Relaxed point defects in Sc2Ge2O7 (Fd-3m)

Each is one defect in a periodic cell, named by the atoms that it adds and removes. Nearby atoms may have rearranged, and its site needn't be the most stable one. Unless it was free, the lattice is the bulk crystal's, which may come from another functional.

Mo in place of one Sc atom (Ge16MoO56Sc15, atomic moments summing to 0.9 μB), relaxed in HSE06:
88
Lattice="0 9.6072 0 -9.6072 0 0 0 0 9.6072" pbc="T T T"
Sc -7.205 2.397 0.02
O -1.203 3.606 0.786
O -6 8.402 0.785
O -5.594 1.198 1.203
O -1.56 1.211 1.2
O -3.596 3.188 1.201
O -8.409 4.013 1.203
O -6.419 6.01 1.2
O -3.602 6.004 1.195
O -0.787 6.017 1.189
O -8.396 8.048 1.199
O -3.593 8.819 1.192
O -8.374 1.233 1.251
O -1.165 8.443 1.54
O -6.005 3.602 1.611
Ge -2.393 0.005 2.389
Ge -4.802 2.399 2.403
Sc -0.012 2.395 2.382
Ge -7.208 4.805 2.402
Sc -2.409 4.806 2.406
Ge -9.602 7.214 2.388
Sc -4.798 7.207 2.4
Sc -7.214 9.597 2.388
O -3.591 1.202 3.184
O -8.406 6.016 3.183
O -1.198 0.791 3.596
O -5.992 1.61 3.618
O -7.997 3.616 3.619
O -4.01 3.605 3.598
O -1.204 3.608 3.605
O -6.004 5.598 3.6
O -1.204 6.426 3.578
O -8.815 8.409 3.596
O -5.997 8.403 3.605
O -3.181 8.402 3.578
O -8.404 1.2 4.02
O -3.601 6.004 4.003
Sc -4.802 0.002 4.799
Ge 0 0 4.801
Ge -7.209 2.398 4.807
Sc -2.397 2.4 4.806
Sc -9.605 4.804 4.798
Ge -4.804 4.803 4.802
Sc -7.201 7.203 4.803
Ge -2.397 7.209 4.796
O -6.005 3.602 5.6
O -1.2 8.405 5.582
O -6.427 1.205 6.025
O -3.61 1.204 5.999
O -0.791 1.2 6.003
O -8.402 3.18 6.025
O -3.604 4.009 6.003
O -8.403 5.997 5.997
O -5.597 6.004 6.003
O -1.611 5.992 5.986
O -3.614 7.996 5.986
O -8.409 8.815 6.006
O -1.203 3.59 6.42
O -6.016 8.405 6.419
Sc -2.402 0.006 7.221
Sc -4.81 2.404 7.199
Ge -0.005 2.392 7.215
Sc -7.209 4.796 7.202
Ge -2.399 4.802 7.2
Sc -9.599 7.214 7.213
Ge -4.804 7.208 7.2
Ge -7.214 9.602 7.214
O -3.605 6.002 7.993
O -8.444 1.163 8.063
O -6.016 0.788 8.412
O -1.211 1.558 8.404
O -8.82 3.592 8.41
O -6.004 3.604 8.408
O -3.188 3.597 8.403
O -1.199 5.594 8.4
O -6.009 6.419 8.403
O -8.048 8.396 8.403
O -4.013 8.411 8.397
O -1.233 8.373 8.351
O -3.607 1.204 8.818
O -8.402 5.999 8.816
Mo -9.606 0 9.602
Ge -4.804 0 9.605
Ge -2.399 2.399 9.605
Sc -4.803 4.807 9.601
Ge 0.001 4.803 9.605
Ge -7.208 7.207 9.605
Sc -2.388 7.206 9.592

Mo in place of one Sc atom (Ge16MoO56Sc15, charge -1), loosely relaxed in HSE06:
88
Lattice="0 9.6072 0 -9.6072 0 0 0 0 9.6072" pbc="T T T"
Sc -2.341 7.252 0.048
O -1.197 3.597 0.788
O -6.008 8.408 0.788
O -5.574 1.2 1.194
O -1.586 1.213 1.214
O -3.589 3.19 1.206
O -8.407 4.032 1.195
O -6.416 6.016 1.203
O -3.604 6.002 1.202
O -0.786 6.006 1.199
O -8.392 8.02 1.214
O -3.602 8.818 1.198
O -8.313 1.293 1.289
O -5.987 3.62 1.613
O -1.218 8.388 1.585
Sc -0.044 2.349 2.347
Ge -2.401 -0.001 2.398
Ge -4.811 2.4 2.397
Ge -7.206 4.795 2.397
Sc -2.414 4.8 2.409
Sc -4.804 7.201 2.401
Ge 0 7.206 2.4
Sc -7.259 9.565 2.353
O -3.593 1.204 3.188
O -8.401 6.013 3.188
O -1.199 0.79 3.596
O -5.984 1.615 3.62
O -7.992 3.624 3.621
O -4.004 3.605 3.6
O -1.204 3.603 3.604
O -6.003 5.603 3.601
O -1.204 6.413 3.591
O -8.816 8.408 3.597
O -6.002 8.402 3.604
O -3.192 8.401 3.59
O -8.408 1.198 4.028
O -3.602 6.003 4.005
Sc -4.804 0.003 4.801
Ge -0.001 -0.001 4.8
Ge -7.207 2.4 4.792
Sc -2.402 2.405 4.808
Sc -9.602 4.802 4.799
Ge -4.804 4.802 4.801
Sc -7.197 7.198 4.805
Ge -2.397 7.208 4.808
O -6.003 3.602 5.601
O -1.197 8.408 5.572
O -6.417 1.204 6.011
O -3.606 1.205 6
O -0.789 1.202 6.001
O -8.403 3.19 6.011
O -3.603 4.006 6.003
O -8.402 6.001 5.998
O -5.601 6.005 6.001
O -1.617 5.986 5.985
O -3.622 7.99 5.982
O -8.408 8.82 6.004
O -1.206 3.592 6.414
O -6.015 8.402 6.412
Ge -7.208 0 7.207
Sc -4.804 2.408 7.197
Ge 0 2.399 7.207
Sc -7.206 4.803 7.2
Ge -2.398 4.811 7.207
Ge -4.797 7.21 7.206
Sc -9.567 7.256 7.247
Sc -2.362 0.039 7.257
O -8.391 1.217 8.019
O -3.627 5.981 7.988
O -1.298 8.309 8.307
O -6.006 0.791 8.403
O -1.218 1.584 8.387
O -8.816 3.602 8.402
O -6.001 3.608 8.399
O -3.192 3.594 8.402
O -1.201 5.576 8.411
O -6.013 6.416 8.401
O -8.023 8.389 8.387
O -4.032 8.412 8.404
O -3.601 1.201 8.816
O -8.406 6.005 8.815
Ge -4.805 0 9.604
Sc -7.244 2.356 9.573
Ge -2.399 2.399 9.605
Sc -4.799 4.812 9.596
Ge 0 4.802 9.604
Ge -7.208 7.208 9.604
Mo -0.003 9.603 9.605
